Relaxed structures from a DFT study of the etch step (*Ge)GeF3 + HF(g) → *GeH + GeF4(g) (HF breaking the last Ge-Ge back bond; once the site has reacted with 2 F2) on Ge(100)-(2×1), with one F on each dimer atom

They can include metastable forms, forms that only their symmetry keeps from distorting, and reference structures, such as a clean host or a free molecule. Many lattices were held, and may come from another functional. Learned potentials proposed many of the starting structures, and made any amorphous part.

A slab (10 F, 56 Ge and 16 H atoms), relaxed in r2SCAN+rVV10 with the first 32 atoms held:
82
Lattice="11.3135 0 0 0 11.3135 0 0 0 25" pbc="T T F"
H 3.677 0.849 6.007
H 9.331 0.846 6
H 4.808 1.98 6.007
H 10.467 1.982 6
H 0.846 3.674 6
H 6.505 3.677 6.007
H 1.982 4.811 6
H 7.637 4.808 6.007
H 3.674 6.503 6
H 9.334 6.505 6.007
H 4.811 7.639 6
H 10.465 7.637 6.007
H 0.849 9.334 6.007
H 6.503 9.331 6
H 1.98 10.465 6.007
H 7.639 10.467 6
Ge 2.828 0 6.937
Ge 8.485 0 6.937
Ge 0 2.828 6.937
Ge 5.657 2.828 6.937
Ge 2.828 5.657 6.937
Ge 8.485 5.657 6.937
Ge 0 8.485 6.937
Ge 5.657 8.485 6.937
Ge 1.414 1.414 8.352
Ge 7.071 1.414 8.352
Ge 4.243 4.243 8.352
Ge 9.899 4.243 8.352
Ge 1.414 7.071 8.352
Ge 7.071 7.071 8.352
Ge 4.243 9.899 8.352
Ge 9.899 9.899 8.352
Ge 11.299 0.014 9.774
Ge 2.821 2.841 9.765
Ge 8.516 2.797 9.763
Ge 0.003 5.645 9.756
Ge 5.632 5.682 9.763
Ge 2.844 8.47 9.772
Ge 8.474 8.491 9.765
Ge 5.669 11.309 9.755
Ge 4.252 1.417 11.136
Ge 7.074 4.239 11.088
Ge 9.895 7.06 11.138
Ge 1.414 9.898 11.133
Ge 1.4 4.238 11.206
Ge 7.074 9.91 11.204
Ge 9.901 1.409 11.266
Ge 4.238 7.074 11.258
Ge 2.835 0.004 12.521
Ge 5.685 2.854 12.509
Ge 8.46 5.626 12.512
Ge 11.309 8.477 12.522
Ge 0.023 2.841 12.693
Ge 2.781 5.646 12.667
Ge 5.667 8.529 12.667
Ge 8.47 11.288 12.69
Ge 1.456 1.358 14.05
Ge 6.978 1.424 14.021
Ge 4.225 4.157 13.978
Ge 9.89 4.334 14.027
Ge 7.156 7.086 13.98
Ge 1.37 7.119 14.057
Ge 4.194 9.942 14.055
Ge 9.951 9.854 14.05
Ge 5.576 5.736 15.219
Ge 5.116 0.515 15.311
Ge 3.332 2.302 15.299
Ge 8.62 2.691 15.3
Ge 10.8 6.197 15.315
Ge 9.009 7.979 15.303
Ge 2.307 9.005 15.289
Ge 0.527 10.782 15.283
F 9.867 1.444 15.465
F 4.418 6.895 15.847
F 6.312 4.999 16.603
F 5.612 0.091 16.921
F 2.912 2.812 16.906
F 8.272 3.037 16.946
F 11.225 5.708 16.927
F 8.497 8.397 16.909
F 2.629 8.687 16.964
F 0.211 11.101 16.958

A slab (12 F, 56 Ge and 16 H atoms), relaxed in r2SCAN+rVV10 with the first 32 atoms held:
84
Lattice="11.3135 0 0 0 11.3135 0 0 0 25" pbc="T T F"
H 3.677 0.849 6.007
H 9.331 0.846 6
H 4.808 1.98 6.007
H 10.467 1.982 6
H 0.846 3.674 6
H 6.505 3.677 6.007
H 1.982 4.811 6
H 7.637 4.808 6.007
H 3.674 6.503 6
H 9.334 6.505 6.007
H 4.811 7.639 6
H 10.465 7.637 6.007
H 0.849 9.334 6.007
H 6.503 9.331 6
H 1.98 10.465 6.007
H 7.639 10.467 6
Ge 2.828 0 6.937
Ge 8.485 0 6.937
Ge 0 2.828 6.937
Ge 5.657 2.828 6.937
Ge 2.828 5.657 6.937
Ge 8.485 5.657 6.937
Ge 0 8.485 6.937
Ge 5.657 8.485 6.937
Ge 1.414 1.414 8.352
Ge 7.071 1.414 8.352
Ge 4.243 4.243 8.352
Ge 9.899 4.243 8.352
Ge 1.414 7.071 8.352
Ge 7.071 7.071 8.352
Ge 4.243 9.899 8.352
Ge 9.899 9.899 8.352
Ge 5.661 0.016 9.744
Ge 11.29 0.018 9.77
Ge 2.832 2.841 9.766
Ge 8.509 2.799 9.766
Ge 0.009 5.639 9.774
Ge 5.636 5.673 9.766
Ge 2.844 8.462 9.762
Ge 8.478 8.488 9.76
Ge 7.059 4.222 11.108
Ge 1.405 9.885 11.107
Ge 4.253 1.422 11.152
Ge 1.442 4.244 11.227
Ge 9.862 7.035 11.153
Ge 4.253 7.082 11.246
Ge 7.102 9.961 11.163
Ge 9.9 1.418 11.266
Ge 11.304 8.459 12.495
Ge 2.815 11.303 12.493
Ge 5.702 2.828 12.558
Ge 8.416 5.6 12.561
Ge 5.656 8.614 12.579
Ge 0.025 2.85 12.676
Ge 2.826 5.671 12.704
Ge 8.472 11.301 12.711
Ge 7.148 7.239 13.911
Ge 1.387 1.295 14.008
Ge 4.182 4.088 14.005
Ge 9.884 4.294 14.037
Ge 1.352 7.112 14.044
Ge 9.942 9.811 14.031
Ge 4.185 9.947 14.018
Ge 6.988 1.407 14.097
F 5.716 6.671 14.913
Ge 3.241 2.212 15.241
Ge 5.073 0.499 15.319
F 9.908 1.353 15.336
Ge 10.793 6.166 15.304
Ge 9.015 7.956 15.325
Ge 2.316 8.987 15.252
Ge 0.505 10.733 15.277
Ge 8.677 2.65 15.353
F 7.308 4.862 15.585
Ge 5.565 4.694 15.907
F 5.74 3.07 16.58
F 2.798 2.832 16.806
F 5.492 0.011 16.928
F 11.233 5.706 16.919
F 8.539 8.415 16.928
F 2.787 8.538 16.863
F 8.577 2.894 17.047
F 0.203 11.06 16.952
F 5.222 5.619 17.294

A slab (13 F, 56 Ge and 17 H atoms), relaxed in r2SCAN+rVV10 with the first 32 atoms held:
86
Lattice="11.3135 0 0 0 11.3135 0 0 0 25" pbc="T T F"
H 3.677 0.849 6.007
H 9.331 0.846 6
H 4.808 1.98 6.007
H 10.467 1.982 6
H 0.846 3.674 6
H 6.505 3.677 6.007
H 1.982 4.811 6
H 7.637 4.808 6.007
H 3.674 6.503 6
H 9.334 6.505 6.007
H 4.811 7.639 6
H 10.465 7.637 6.007
H 0.849 9.334 6.007
H 6.503 9.331 6
H 1.98 10.465 6.007
H 7.639 10.467 6
Ge 2.828 0 6.937
Ge 8.485 0 6.937
Ge 0 2.828 6.937
Ge 5.657 2.828 6.937
Ge 2.828 5.657 6.937
Ge 8.485 5.657 6.937
Ge 0 8.485 6.937
Ge 5.657 8.485 6.937
Ge 1.414 1.414 8.352
Ge 7.071 1.414 8.352
Ge 4.243 4.243 8.352
Ge 9.899 4.243 8.352
Ge 1.414 7.071 8.352
Ge 7.071 7.071 8.352
Ge 4.243 9.899 8.352
Ge 9.899 9.899 8.352
Ge 5.675 11.299 9.748
Ge 11.294 0.02 9.773
Ge 2.827 2.839 9.758
Ge 8.517 2.802 9.767
Ge 5.641 5.678 9.766
Ge 11.296 5.652 9.764
Ge 2.849 8.47 9.763
Ge 8.474 8.488 9.769
Ge 4.257 1.401 11.117
Ge 7.069 4.23 11.105
Ge 1.415 9.896 11.115
Ge 1.397 4.243 11.182
Ge 9.855 7.049 11.176
Ge 4.246 7.079 11.247
Ge 7.093 9.921 11.21
Ge 9.905 1.419 11.273
Ge 2.83 0.007 12.501
Ge 5.687 2.814 12.495
Ge 0.003 8.477 12.504
Ge 8.418 5.595 12.592
Ge 2.771 5.659 12.626
Ge 0.043 2.852 12.685
Ge 5.643 8.565 12.666
Ge 8.472 11.309 12.713
Ge 4.192 4.14 13.874
Ge 1.498 1.39 14.038
Ge 1.395 7.135 14.032
Ge 7.237 7.262 14.002
Ge 10.016 9.898 14.028
Ge 7.001 1.455 14.066
Ge 9.927 4.322 14.05
Ge 4.201 9.991 14.051
H 5.169 5.094 14.565
Ge 5.117 0.558 15.328
Ge 3.35 2.356 15.303
Ge 8.674 2.696 15.341
Ge 10.854 6.199 15.314
Ge 9.134 8.045 15.328
Ge 2.333 9.018 15.268
Ge 0.573 10.823 15.28
F 9.891 1.39 15.401
F 7.283 4.802 15.46
F 6.086 6.875 15.467
Ge 5.948 5.185 16.592
F 5.614 3.49 16.769
F 4.325 5.722 16.757
F 5.554 0.089 16.94
F 2.792 2.839 16.869
F 11.281 5.724 16.927
F 8.587 8.474 16.917
F 2.766 8.577 16.89
F 8.458 2.95 17.027
F 0.237 11.101 16.958
F 6.83 5.781 17.905

A slab (13 F, 56 Ge and 17 H atoms), relaxed in r2SCAN+rVV10 with the first 32 atoms held:
86
Lattice="11.3135 0 0 0 11.3135 0 0 0 25" pbc="T T F"
H 3.677 0.849 6.007
H 9.331 0.846 6
H 4.808 1.98 6.007
H 10.467 1.982 6
H 0.846 3.674 6
H 6.505 3.677 6.007
H 1.982 4.811 6
H 7.637 4.808 6.007
H 3.674 6.503 6
H 9.334 6.505 6.007
H 4.811 7.639 6
H 10.465 7.637 6.007
H 0.849 9.334 6.007
H 6.503 9.331 6
H 1.98 10.465 6.007
H 7.639 10.467 6
Ge 2.828 0 6.937
Ge 8.485 0 6.937
Ge 0 2.828 6.937
Ge 5.657 2.828 6.937
Ge 2.828 5.657 6.937
Ge 8.485 5.657 6.937
Ge 0 8.485 6.937
Ge 5.657 8.485 6.937
Ge 1.414 1.414 8.352
Ge 7.071 1.414 8.352
Ge 4.243 4.243 8.352
Ge 9.899 4.243 8.352
Ge 1.414 7.071 8.352
Ge 7.071 7.071 8.352
Ge 4.243 9.899 8.352
Ge 9.899 9.899 8.352
Ge 5.679 11.295 9.746
Ge 11.294 0.019 9.774
Ge 2.827 2.838 9.758
Ge 8.518 2.802 9.766
Ge 5.64 5.679 9.766
Ge 11.298 5.651 9.766
Ge 2.847 8.472 9.764
Ge 8.479 8.484 9.77
Ge 4.257 1.392 11.109
Ge 7.066 4.226 11.103
Ge 1.413 9.893 11.117
Ge 1.402 4.242 11.186
Ge 9.856 7.044 11.182
Ge 4.247 7.081 11.246
Ge 7.1 9.92 11.21
Ge 9.906 1.419 11.272
Ge 2.831 0.005 12.498
Ge 5.682 2.805 12.485
Ge 0.003 8.475 12.511
Ge 8.415 5.588 12.594
Ge 2.778 5.661 12.63
Ge 0.043 2.852 12.686
Ge 5.647 8.566 12.661
Ge 8.476 11.312 12.716
Ge 4.21 4.144 13.873
Ge 1.509 1.396 14.033
Ge 1.398 7.131 14.037
Ge 7.24 7.266 13.997
Ge 10.024 9.906 14.035
Ge 4.206 9.992 14.046
Ge 6.999 1.457 14.062
Ge 9.924 4.317 14.056
H 5.232 5.075 14.532
Ge 5.118 0.558 15.327
Ge 3.359 2.366 15.303
Ge 8.667 2.694 15.35
Ge 10.853 6.198 15.313
Ge 9.139 8.047 15.326
Ge 2.343 9.015 15.265
Ge 0.592 10.826 15.277
F 9.882 1.386 15.403
F 7.323 4.861 15.521
F 6.077 6.899 15.464
Ge 5.936 5.226 16.592
F 4.296 5.728 16.704
F 5.621 3.523 16.757
F 5.57 0.081 16.932
F 2.787 2.852 16.862
F 11.273 5.736 16.931
F 8.588 8.455 16.919
F 2.782 8.59 16.89
F 8.453 2.936 17.036
F 0.262 11.113 16.955
F 6.747 5.834 17.944

A slab (13 F, 56 Ge and 17 H atoms), relaxed in r2SCAN+rVV10 with the first 32 atoms held:
86
Lattice="11.3135 0 0 0 11.3135 0 0 0 25" pbc="T T F"
H 3.677 0.849 6.007
H 9.331 0.846 6
H 4.808 1.98 6.007
H 10.467 1.982 6
H 0.846 3.674 6
H 6.505 3.677 6.007
H 1.982 4.811 6
H 7.637 4.808 6.007
H 3.674 6.503 6
H 9.334 6.505 6.007
H 4.811 7.639 6
H 10.465 7.637 6.007
H 0.849 9.334 6.007
H 6.503 9.331 6
H 1.98 10.465 6.007
H 7.639 10.467 6
Ge 2.828 0 6.937
Ge 8.485 0 6.937
Ge 0 2.828 6.937
Ge 5.657 2.828 6.937
Ge 2.828 5.657 6.937
Ge 8.485 5.657 6.937
Ge 0 8.485 6.937
Ge 5.657 8.485 6.937
Ge 1.414 1.414 8.352
Ge 7.071 1.414 8.352
Ge 4.243 4.243 8.352
Ge 9.899 4.243 8.352
Ge 1.414 7.071 8.352
Ge 7.071 7.071 8.352
Ge 4.243 9.899 8.352
Ge 9.899 9.899 8.352
Ge 11.298 0.019 9.769
Ge 2.819 2.842 9.76
Ge 8.514 2.805 9.764
Ge 11.305 5.647 9.775
Ge 5.641 5.678 9.765
Ge 2.851 8.466 9.766
Ge 8.48 8.48 9.766
Ge 5.672 11.304 9.751
Ge 4.25 1.412 11.117
Ge 7.068 4.231 11.105
Ge 1.416 9.894 11.113
Ge 1.412 4.245 11.211
Ge 9.857 7.041 11.18
Ge 7.088 9.908 11.196
Ge 9.908 1.422 11.26
Ge 4.246 7.07 11.252
Ge 2.826 0.01 12.499
Ge 5.666 2.835 12.495
Ge 0.004 8.475 12.502
Ge 8.4 5.61 12.594
Ge 0.027 2.851 12.696
Ge 2.819 5.63 12.667
Ge 5.66 8.547 12.657
Ge 8.489 11.288 12.679
Ge 1.484 1.38 14.045
Ge 6.981 1.412 13.995
Ge 4.263 4.162 13.97
Ge 1.398 7.118 14.015
Ge 7.203 7.236 14.036
Ge 10.017 9.896 14.03
Ge 4.205 9.974 14.027
Ge 9.906 4.34 14.059
H 5.186 5.001 14.834
Ge 2.339 9.002 15.243
Ge 5.116 0.536 15.305
Ge 3.351 2.337 15.275
Ge 8.628 2.662 15.273
Ge 10.849 6.221 15.31
F 6.158 6.606 15.333
Ge 9.119 8.048 15.314
Ge 0.583 10.802 15.277
F 9.858 1.421 15.526
F 8.258 5.583 16.691
F 5.6 0.101 16.917
F 2.903 2.82 16.884
F 8.165 2.964 16.926
F 11.288 5.758 16.927
F 2.787 8.548 16.862
F 8.636 8.484 16.926
F 0.253 11.087 16.958
F 5.809 4.274 17.086
Ge 7.004 5.24 17.815
F 6.302 6.709 18.261
F 7.652 4.515 19.192

A slab (13 F, 56 Ge and 17 H atoms), relaxed in r2SCAN+rVV10 with the first 32 atoms held:
86
Lattice="11.3135 0 0 0 11.3135 0 0 0 25" pbc="T T F"
H 3.677 0.849 6.007
H 9.331 0.846 6
H 4.808 1.98 6.007
H 10.467 1.982 6
H 0.846 3.674 6
H 6.505 3.677 6.007
H 1.982 4.811 6
H 7.637 4.808 6.007
H 3.674 6.503 6
H 9.334 6.505 6.007
H 4.811 7.639 6
H 10.465 7.637 6.007
H 0.849 9.334 6.007
H 6.503 9.331 6
H 1.98 10.465 6.007
H 7.639 10.467 6
Ge 2.828 0 6.937
Ge 8.485 0 6.937
Ge 0 2.828 6.937
Ge 5.657 2.828 6.937
Ge 2.828 5.657 6.937
Ge 8.485 5.657 6.937
Ge 0 8.485 6.937
Ge 5.657 8.485 6.937
Ge 1.414 1.414 8.352
Ge 7.071 1.414 8.352
Ge 4.243 4.243 8.352
Ge 9.899 4.243 8.352
Ge 1.414 7.071 8.352
Ge 7.071 7.071 8.352
Ge 4.243 9.899 8.352
Ge 9.899 9.899 8.352
Ge 11.297 0.019 9.769
Ge 2.82 2.842 9.759
Ge 8.514 2.804 9.763
Ge 11.306 5.647 9.772
Ge 5.641 5.678 9.765
Ge 2.851 8.466 9.765
Ge 8.48 8.481 9.766
Ge 5.673 11.304 9.751
Ge 4.251 1.413 11.118
Ge 7.069 4.23 11.104
Ge 1.416 9.894 11.111
Ge 1.412 4.246 11.208
Ge 9.86 7.042 11.177
Ge 7.089 9.909 11.198
Ge 9.908 1.423 11.26
Ge 4.245 7.07 11.251
Ge 2.826 0.008 12.496
Ge 5.668 2.838 12.499
Ge 0.005 8.476 12.5
Ge 8.406 5.61 12.588
Ge 0.027 2.853 12.694
Ge 2.815 5.632 12.665
Ge 5.659 8.547 12.657
Ge 8.489 11.291 12.682
Ge 1.484 1.378 14.039
Ge 6.98 1.414 14.001
Ge 4.258 4.165 13.968
Ge 1.396 7.12 14.015
Ge 7.209 7.235 14.025
Ge 10.018 9.896 14.028
Ge 4.205 9.975 14.027
Ge 9.908 4.343 14.058
H 5.167 5.017 14.832
Ge 2.341 9.002 15.244
Ge 5.112 0.537 15.306
Ge 3.347 2.338 15.269
Ge 8.632 2.665 15.274
Ge 10.847 6.223 15.311
F 6.172 6.59 15.321
Ge 9.116 8.05 15.312
Ge 0.583 10.803 15.277
F 9.858 1.419 15.519
F 8.259 5.592 16.72
F 5.591 0.099 16.918
F 2.884 2.822 16.874
F 8.199 2.972 16.935
F 11.29 5.757 16.925
F 2.797 8.544 16.86
F 8.625 8.493 16.92
F 5.831 4.217 17.018
F 0.253 11.092 16.957
Ge 6.983 5.197 17.8
F 6.222 6.639 18.242
F 7.596 4.473 19.193

A slab (13 F, 56 Ge and 17 H atoms), relaxed in r2SCAN+rVV10 with the first 32 atoms held:
86
Lattice="11.3135 0 0 0 11.3135 0 0 0 25" pbc="T T F"
H 3.677 0.849 6.007
H 9.331 0.846 6
H 4.808 1.98 6.007
H 10.467 1.982 6
H 0.846 3.674 6
H 6.505 3.677 6.007
H 1.982 4.811 6
H 7.637 4.808 6.007
H 3.674 6.503 6
H 9.334 6.505 6.007
H 4.811 7.639 6
H 10.465 7.637 6.007
H 0.849 9.334 6.007
H 6.503 9.331 6
H 1.98 10.465 6.007
H 7.639 10.467 6
Ge 2.828 0 6.937
Ge 8.485 0 6.937
Ge 0 2.828 6.937
Ge 5.657 2.828 6.937
Ge 2.828 5.657 6.937
Ge 8.485 5.657 6.937
Ge 0 8.485 6.937
Ge 5.657 8.485 6.937
Ge 1.414 1.414 8.352
Ge 7.071 1.414 8.352
Ge 4.243 4.243 8.352
Ge 9.899 4.243 8.352
Ge 1.414 7.071 8.352
Ge 7.071 7.071 8.352
Ge 4.243 9.899 8.352
Ge 9.899 9.899 8.352
Ge 5.661 0.018 9.747
Ge 11.29 0.02 9.767
Ge 2.834 2.836 9.766
Ge 8.506 2.802 9.771
Ge 0.01 5.637 9.775
Ge 5.641 5.669 9.768
Ge 2.846 8.459 9.761
Ge 8.474 8.49 9.754
Ge 7.055 4.218 11.123
Ge 9.851 7.032 11.143
Ge 1.404 9.884 11.099
Ge 4.256 1.424 11.16
Ge 1.448 4.241 11.225
Ge 4.253 7.073 11.244
Ge 7.105 9.963 11.163
Ge 9.902 1.42 11.266
Ge 11.292 8.461 12.472
Ge 2.815 11.295 12.492
Ge 5.688 2.838 12.581
Ge 8.426 5.596 12.568
Ge 5.664 8.604 12.571
Ge 0.035 2.846 12.676
Ge 2.83 5.662 12.707
Ge 8.474 11.305 12.711
Ge 7.155 7.238 13.913
Ge 1.402 1.294 14.011
Ge 4.176 4.102 14.048
Ge 9.903 4.292 14.044
Ge 1.339 7.108 14.003
Ge 9.948 9.811 14.022
Ge 4.204 9.946 14.012
Ge 6.994 1.411 14.098
F 5.73 6.681 14.93
Ge 2.313 8.975 15.199
Ge 5.081 0.498 15.321
Ge 3.245 2.209 15.267
Ge 10.802 6.177 15.307
Ge 9.021 7.964 15.323
Ge 0.508 10.735 15.276
F 9.912 1.351 15.358
Ge 8.682 2.653 15.352
F 7.299 4.793 15.493
Ge 5.569 4.707 15.938
F 2.916 5.862 16.243
F 5.705 3.079 16.616
H 2.953 6.679 16.721
F 2.793 8.358 16.802
F 2.779 2.735 16.855
F 11.237 5.773 16.938
F 8.552 8.436 16.925
F 5.485 11.297 16.928
F 8.569 2.909 17.043
F 0.213 11.03 16.959
F 5.468 5.653 17.352

A slab (13 F, 56 Ge and 17 H atoms), relaxed in r2SCAN+rVV10 with the first 32 atoms held:
86
Lattice="11.3135 0 0 0 11.3135 0 0 0 25" pbc="T T F"
H 3.677 0.849 6.007
H 9.331 0.846 6
H 4.808 1.98 6.007
H 10.467 1.982 6
H 0.846 3.674 6
H 6.505 3.677 6.007
H 1.982 4.811 6
H 7.637 4.808 6.007
H 3.674 6.503 6
H 9.334 6.505 6.007
H 4.811 7.639 6
H 10.465 7.637 6.007
H 0.849 9.334 6.007
H 6.503 9.331 6
H 1.98 10.465 6.007
H 7.639 10.467 6
Ge 2.828 0 6.937
Ge 8.485 0 6.937
Ge 0 2.828 6.937
Ge 5.657 2.828 6.937
Ge 2.828 5.657 6.937
Ge 8.485 5.657 6.937
Ge 0 8.485 6.937
Ge 5.657 8.485 6.937
Ge 1.414 1.414 8.352
Ge 7.071 1.414 8.352
Ge 4.243 4.243 8.352
Ge 9.899 4.243 8.352
Ge 1.414 7.071 8.352
Ge 7.071 7.071 8.352
Ge 4.243 9.899 8.352
Ge 9.899 9.899 8.352
Ge 5.663 0.015 9.742
Ge 11.291 0.016 9.771
Ge 2.831 2.841 9.766
Ge 8.51 2.799 9.765
Ge 0.008 5.64 9.774
Ge 5.636 5.672 9.766
Ge 2.843 8.461 9.762
Ge 8.481 8.487 9.76
Ge 4.255 1.421 11.146
Ge 7.061 4.222 11.107
Ge 1.402 9.878 11.11
Ge 1.443 4.248 11.225
Ge 9.866 7.037 11.157
Ge 4.245 7.074 11.248
Ge 7.103 9.959 11.16
Ge 9.901 1.417 11.265
Ge -0.001 8.449 12.509
Ge 2.817 11.301 12.486
Ge 5.701 2.827 12.553
Ge 8.419 5.602 12.558
Ge 5.653 8.61 12.57
Ge 0.027 2.854 12.671
Ge 2.819 5.668 12.716
Ge 8.475 11.297 12.708
Ge 7.15 7.243 13.902
Ge 1.384 1.291 13.998
Ge 4.185 4.087 14.003
Ge 9.89 4.299 14.033
Ge 9.946 9.813 14.03
Ge 4.18 9.938 14.01
Ge 6.992 1.407 14.085
Ge 1.349 7.1 14.075
F 5.721 6.672 14.911
Ge 3.261 2.186 15.214
Ge 5.093 0.473 15.313
F 9.911 1.362 15.337
Ge 8.675 2.655 15.341
Ge 10.776 6.168 15.327
Ge 9.007 7.966 15.322
Ge 2.321 8.982 15.265
Ge 0.512 10.732 15.275
F 7.305 4.828 15.536
Ge 5.563 4.711 15.894
F 2.53 5.269 16.211
F 5.696 3.084 16.583
H 2.462 4.47 16.713
F 2.758 2.813 16.805
F 5.504 0.001 16.928
F 8.512 8.432 16.918
F 2.804 8.585 16.885
F 0.22 11.093 16.947
F 8.551 2.893 17.034
F 11.11 5.692 16.963
F 5.31 5.634 17.301

A slab (9 F, 55 Ge and 17 H atoms), relaxed in r2SCAN+rVV10 with the first 32 atoms held:
81
Lattice="11.3135 0 0 0 11.3135 0 0 0 25" pbc="T T F"
H 3.677 0.849 6.007
H 9.331 0.846 6
H 4.808 1.98 6.007
H 10.467 1.982 6
H 0.846 3.674 6
H 6.505 3.677 6.007
H 1.982 4.811 6
H 7.637 4.808 6.007
H 3.674 6.503 6
H 9.334 6.505 6.007
H 4.811 7.639 6
H 10.465 7.637 6.007
H 0.849 9.334 6.007
H 6.503 9.331 6
H 1.98 10.465 6.007
H 7.639 10.467 6
Ge 2.828 0 6.937
Ge 8.485 0 6.937
Ge 0 2.828 6.937
Ge 5.657 2.828 6.937
Ge 2.828 5.657 6.937
Ge 8.485 5.657 6.937
Ge 0 8.485 6.937
Ge 5.657 8.485 6.937
Ge 1.414 1.414 8.352
Ge 7.071 1.414 8.352
Ge 4.243 4.243 8.352
Ge 9.899 4.243 8.352
Ge 1.414 7.071 8.352
Ge 7.071 7.071 8.352
Ge 4.243 9.899 8.352
Ge 9.899 9.899 8.352
Ge 11.296 0.018 9.767
Ge 2.82 2.842 9.759
Ge 8.511 2.804 9.761
Ge 0.002 5.644 9.769
Ge 5.639 5.678 9.763
Ge 2.85 8.466 9.765
Ge 8.475 8.486 9.762
Ge 5.671 11.304 9.759
Ge 4.25 1.42 11.126
Ge 7.066 4.231 11.1
Ge 1.416 9.897 11.111
Ge 1.417 4.243 11.214
Ge 9.874 7.053 11.153
Ge 7.079 9.897 11.209
Ge 9.903 1.418 11.255
Ge 4.241 7.066 11.252
Ge 2.82 0.012 12.501
Ge 5.667 2.848 12.508
Ge 8.432 5.618 12.545
Ge 0.002 8.483 12.501
Ge 0.023 2.846 12.687
Ge 2.818 5.631 12.678
Ge 5.649 8.529 12.674
Ge 8.482 11.288 12.678
Ge 1.464 1.373 14.048
Ge 6.985 1.414 13.994
Ge 4.256 4.163 13.995
Ge 9.898 4.334 14.027
Ge 1.384 7.119 14.019
Ge 7.235 7.204 14.001
Ge 10.006 9.898 14.035
Ge 4.19 9.967 14.03
H 5.142 4.973 14.932
Ge 5.114 0.528 15.294
Ge 3.338 2.318 15.264
Ge 8.543 2.758 15.281
Ge 10.834 6.204 15.303
F 6.352 6.416 15.314
Ge 9.112 8.043 15.308
Ge 2.318 9.005 15.252
Ge 0.558 10.808 15.292
F 9.715 1.577 15.848
F 7.835 3.428 16.707
F 5.588 0.092 16.908
F 2.911 2.795 16.88
F 11.266 5.725 16.916
F 8.602 8.461 16.914
F 2.766 8.557 16.872
F 0.227 11.091 16.971

A slab (9 F, 55 Ge and 17 H atoms), relaxed in r2SCAN+rVV10 with the first 32 atoms held:
81
Lattice="11.3135 0 0 0 11.3135 0 0 0 25" pbc="T T F"
H 3.677 0.848 6.007
H 9.331 0.846 6
H 4.808 1.98 6.007
H 10.467 1.982 6
H 0.846 3.674 6
H 6.505 3.677 6.007
H 1.982 4.811 6
H 7.637 4.808 6.007
H 3.674 6.503 6
H 9.334 6.505 6.007
H 4.811 7.639 6
H 10.465 7.637 6.007
H 0.848 9.334 6.007
H 6.503 9.331 6
H 1.98 10.465 6.007
H 7.639 10.467 6
Ge 2.828 0 6.937
Ge 8.485 0 6.937
Ge 0 2.828 6.937
Ge 5.657 2.828 6.937
Ge 2.828 5.657 6.937
Ge 8.485 5.657 6.937
Ge 0 8.485 6.937
Ge 5.657 8.485 6.937
Ge 1.414 1.414 8.352
Ge 7.071 1.414 8.352
Ge 4.243 4.243 8.352
Ge 9.899 4.243 8.352
Ge 1.414 7.071 8.352
Ge 7.071 7.071 8.352
Ge 4.243 9.899 8.352
Ge 9.899 9.899 8.352
Ge 11.298 0.016 9.768
Ge 2.822 2.84 9.759
Ge 8.511 2.804 9.763
Ge 0.002 5.644 9.769
Ge 5.639 5.678 9.765
Ge 2.852 8.464 9.768
Ge 8.474 8.487 9.763
Ge 5.671 11.303 9.762
Ge 4.253 1.422 11.13
Ge 7.069 4.233 11.101
Ge 1.42 9.897 11.114
Ge 1.416 4.24 11.212
Ge 9.878 7.057 11.152
Ge 7.076 9.891 11.216
Ge 9.902 1.415 11.255
Ge 4.241 7.062 11.256
Ge 2.823 0.011 12.506
Ge 5.67 2.853 12.513
Ge 8.438 5.621 12.543
Ge 0.006 8.484 12.503
Ge 0.024 2.843 12.685
Ge 2.815 5.627 12.678
Ge 5.648 8.518 12.687
Ge 8.481 11.287 12.68
Ge 6.988 1.419 13.997
Ge 4.252 4.163 14
Ge 9.902 4.335 14.024
Ge 1.389 7.12 14.019
Ge 7.239 7.191 14.012
Ge 10.008 9.898 14.034
Ge 4.193 9.968 14.036
Ge 1.464 1.371 14.051
H 5.128 4.981 14.938
Ge 5.118 0.532 15.296
Ge 3.336 2.317 15.269
Ge 8.563 2.749 15.281
Ge 10.84 6.204 15.299
F 6.388 6.374 15.329
Ge 9.116 8.043 15.306
Ge 2.32 9.007 15.256
Ge 0.557 10.806 15.296
F 9.747 1.555 15.799
F 7.898 3.378 16.745
F 5.595 0.092 16.908
F 2.908 2.791 16.887
F 11.279 5.716 16.908
F 8.606 8.462 16.911
F 2.762 8.555 16.877
F 0.225 11.089 16.975
